Relaxed surfaces of NbMo2O8 (Cm)

Miller indices refer to the conventional cell with roughly a = 20.5 Å, b = 3.8 Å, c = 3.9 Å, beta = 89.2°. A slab's termination, or an adsorbate's site, needn't be the most stable one. Unless it was free, the lattice is the bulk crystal's, which may come from another functional.

A (001) slab (6 Mo, 3 Nb and 24 O atoms), relaxed in RPBE with the first 14 atoms held:
33
Lattice="3.7889 0 0 1.8944 10.1705 0 0 0 27.7072" pbc="T T F"
O 3.789 3.896 11.713
O 1.894 6.516 11.672
O 1.894 10.158 11.764
Mo 3.789 0.04 13.459
Nb 3.789 3.836 13.47
O 1.894 0.083 13.81
O 3.789 2.022 13.78
O 1.894 4.46 13.851
O 3.789 6.196 13.88
O 1.894 8.3 13.875
Mo 1.894 6.522 14.3
O 3.789 3.969 16.036
O 1.894 6.589 15.994
O 3.789 0.06 16.087
O 1.894 10.016 7.245
O 3.789 3.852 7.333
Mo 1.894 10.077 8.915
Nb 3.789 3.713 9.034
O 3.789 1.853 9.295
O 3.789 10.082 9.295
O 1.894 8.108 9.378
O 1.894 4.388 9.453
O 3.789 6.085 9.522
Mo 1.894 6.391 9.976
Mo 3.789 0.128 17.779
Nb 3.789 3.945 17.774
O 1.894 0.189 18.233
O 3.789 2.139 18.195
O 1.894 4.484 18.331
O 3.789 6.188 18.324
O 1.894 8.412 18.316
Mo 1.894 6.616 18.774
O 1.894 6.66 20.453

A (001) slab (6 Mo, 3 Nb and 24 O atoms), relaxed in RPBE with the first 20 atoms held:
33
Lattice="3.7889 0 0 1.8944 10.1705 0 0 0 27.7072" pbc="T T F"
O 1.894 10.016 5.995
O 3.789 3.852 6.083
Mo 1.894 10.077 7.665
Nb 3.789 3.713 7.784
O 3.789 1.853 8.045
O 3.789 10.082 8.045
O 1.894 8.108 8.128
O 1.894 4.388 8.203
O 3.789 6.085 8.272
Mo 1.894 6.391 8.726
O 1.894 6.516 10.422
O 3.789 3.896 10.463
O 1.894 10.158 10.514
Mo 3.789 0.04 12.209
Nb 3.789 3.836 12.22
O 3.789 2.022 12.53
O 1.894 0.083 12.56
O 1.894 4.46 12.601
O 3.789 6.196 12.63
O 1.894 8.3 12.625
Mo 1.894 6.523 13.062
O 3.789 3.922 14.79
O 1.894 6.593 14.757
O 3.789 0.025 15.07
Nb 3.789 3.936 16.535
Mo 3.789 0.114 16.752
O 3.789 2.153 17.032
O 1.894 4.476 17.082
O 1.894 0.18 17.231
O 3.789 6.163 17.15
O 1.894 8.376 17.244
Mo 1.894 6.569 17.631
O 1.894 6.542 19.311

A (001) slab (6 Mo, 3 Nb and 24 O atoms), relaxed in RPBE with the first 18 atoms held:
33
Lattice="3.7889 0 0 1.8944 10.1705 0 0 0 27.7072" pbc="T T F"
O 1.894 6.66 6.004
Mo 1.894 6.616 7.684
O 1.894 4.484 8.126
O 3.789 6.188 8.133
O 1.894 8.412 8.142
O 1.894 0.189 8.224
O 3.789 2.139 8.262
Mo 3.789 0.128 8.678
Nb 3.789 3.945 8.683
O 3.789 0.06 10.37
O 3.789 3.969 10.422
O 1.894 6.589 10.463
Mo 1.894 6.522 12.157
O 1.894 0.083 12.647
O 1.894 4.46 12.607
O 3.789 6.196 12.577
O 1.894 8.3 12.583
O 3.789 2.022 12.677
Mo 3.789 0.04 13.026
Nb 3.789 3.834 13.024
O 1.894 10.141 14.71
O 3.789 3.885 14.767
O 1.894 6.613 14.911
Mo 1.894 6.439 16.598
O 3.789 6.114 17.043
O 1.894 4.415 17.068
O 3.789 1.885 17.227
O 1.894 8.146 17.231
O 3.789 10.115 17.267
Nb 3.789 3.742 17.498
Mo 1.894 10.116 17.657
O 3.789 3.873 19.199
O 1.894 10.095 19.328

A (001) slab with H added as an adsorbate (1 H, 12 Mo, 6 Nb and 48 O atoms), relaxed in RPBE with the first 36 atoms held:
67
Lattice="7.5777 0 0 1.8944 10.1705 0 0 0 27.7072" pbc="T T F"
O 1.894 6.66 6.004
O 5.683 6.66 6.004
Mo 1.894 6.616 7.684
Mo 5.683 6.616 7.684
O 1.894 4.484 8.126
O 5.683 4.484 8.126
O 3.789 6.188 8.133
O 7.578 6.188 8.133
O 1.894 8.412 8.142
O 5.683 8.412 8.142
O 1.894 0.189 8.224
O 5.683 0.189 8.224
O 3.789 2.139 8.262
O 7.578 2.139 8.262
Mo 3.789 0.128 8.678
Mo 7.578 0.128 8.678
Nb 3.789 3.945 8.683
Nb 7.578 3.945 8.683
O 3.789 0.06 10.37
O 7.578 0.06 10.37
O 3.789 3.969 10.422
O 7.578 3.969 10.422
O 1.894 6.589 10.463
O 5.683 6.589 10.463
Mo 1.894 6.522 12.157
Mo 5.683 6.522 12.157
O 1.894 0.083 12.647
O 5.683 0.083 12.647
O 1.894 4.46 12.607
O 5.683 4.46 12.607
O 3.789 6.196 12.577
O 7.578 6.196 12.577
O 1.894 8.3 12.583
O 5.683 8.3 12.583
O 3.789 2.022 12.677
O 7.578 2.022 12.677
Mo 3.789 0.026 13.016
Mo 7.578 0.007 13.022
Nb 3.789 3.831 12.99
Nb 7.578 3.823 12.999
O 3.788 3.894 14.744
O 1.895 10.111 14.714
O 5.682 10.122 14.705
O 7.579 3.861 14.792
O 1.903 6.636 14.812
O 5.67 6.616 14.8
Mo 1.897 6.423 16.489
Mo 5.674 6.452 16.487
O 1.871 4.369 16.869
O 5.7 4.353 16.878
O 7.558 6.08 16.928
O 3.779 1.885 17.034
O 7.569 1.927 16.996
O 3.804 6.079 16.958
Nb 7.568 3.713 17.084
O 5.678 8.149 17.128
O 3.781 10.104 17.099
O 7.573 10.107 17.094
O 1.891 8.125 17.219
Nb 3.786 3.726 17.294
Mo 1.888 10.029 17.491
Mo 5.678 10.12 17.482
O 3.773 3.853 19.007
O 7.585 3.86 18.969
O 7.569 0 19.163
O 5.68 10.135 19.158
H 7.63 3.22 19.696

A (001) slab (12 Mo, 6 Nb and 48 O atoms), relaxed in RPBE with the first 36 atoms held:
66
Lattice="7.5777 0 0 1.8944 10.1705 0 0 0 27.7072" pbc="T T F"
O 1.894 6.66 6.004
O 5.683 6.66 6.004
Mo 1.894 6.616 7.684
Mo 5.683 6.616 7.684
O 1.894 4.484 8.126
O 5.683 4.484 8.126
O 3.789 6.188 8.133
O 7.578 6.188 8.133
O 1.894 8.412 8.142
O 5.683 8.412 8.142
O 1.894 0.189 8.224
O 5.683 0.189 8.224
O 3.789 2.139 8.262
O 7.578 2.139 8.262
Mo 3.789 0.128 8.678
Mo 7.578 0.128 8.678
Nb 3.789 3.945 8.683
Nb 7.578 3.945 8.683
O 3.789 0.06 10.37
O 7.578 0.06 10.37
O 3.789 3.969 10.422
O 7.578 3.969 10.422
O 1.894 6.589 10.463
O 5.683 6.589 10.463
Mo 1.894 6.522 12.157
Mo 5.683 6.522 12.157
O 1.894 0.083 12.647
O 5.683 0.083 12.647
O 1.894 4.46 12.607
O 5.683 4.46 12.607
O 3.789 6.196 12.577
O 7.578 6.196 12.577
O 1.894 8.3 12.583
O 5.683 8.3 12.583
O 3.789 2.022 12.677
O 7.578 2.022 12.677
Mo 3.788 0.042 13.026
Mo 7.577 0.043 13.026
Nb 3.789 3.836 13.024
Nb 7.578 3.836 13.024
O 1.895 10.144 14.711
O 5.683 10.143 14.71
O 3.79 3.886 14.766
O 7.578 3.885 14.767
O 1.895 6.596 14.909
O 5.685 6.597 14.911
Mo 1.896 6.422 16.596
Mo 5.685 6.422 16.598
O 3.79 6.099 17.044
O 7.58 6.1 17.046
O 1.896 4.398 17.078
O 5.685 4.399 17.079
O 3.792 1.87 17.249
O 7.58 1.87 17.25
O 1.897 8.13 17.228
O 5.684 8.13 17.231
O 3.792 10.102 17.284
O 7.58 10.1 17.281
Nb 3.791 3.728 17.514
Nb 7.58 3.729 17.516
Mo 1.897 10.098 17.671
Mo 5.686 10.098 17.672
O 3.79 3.867 19.214
O 7.581 3.869 19.215
O 1.895 10.065 19.342
O 5.687 10.067 19.342
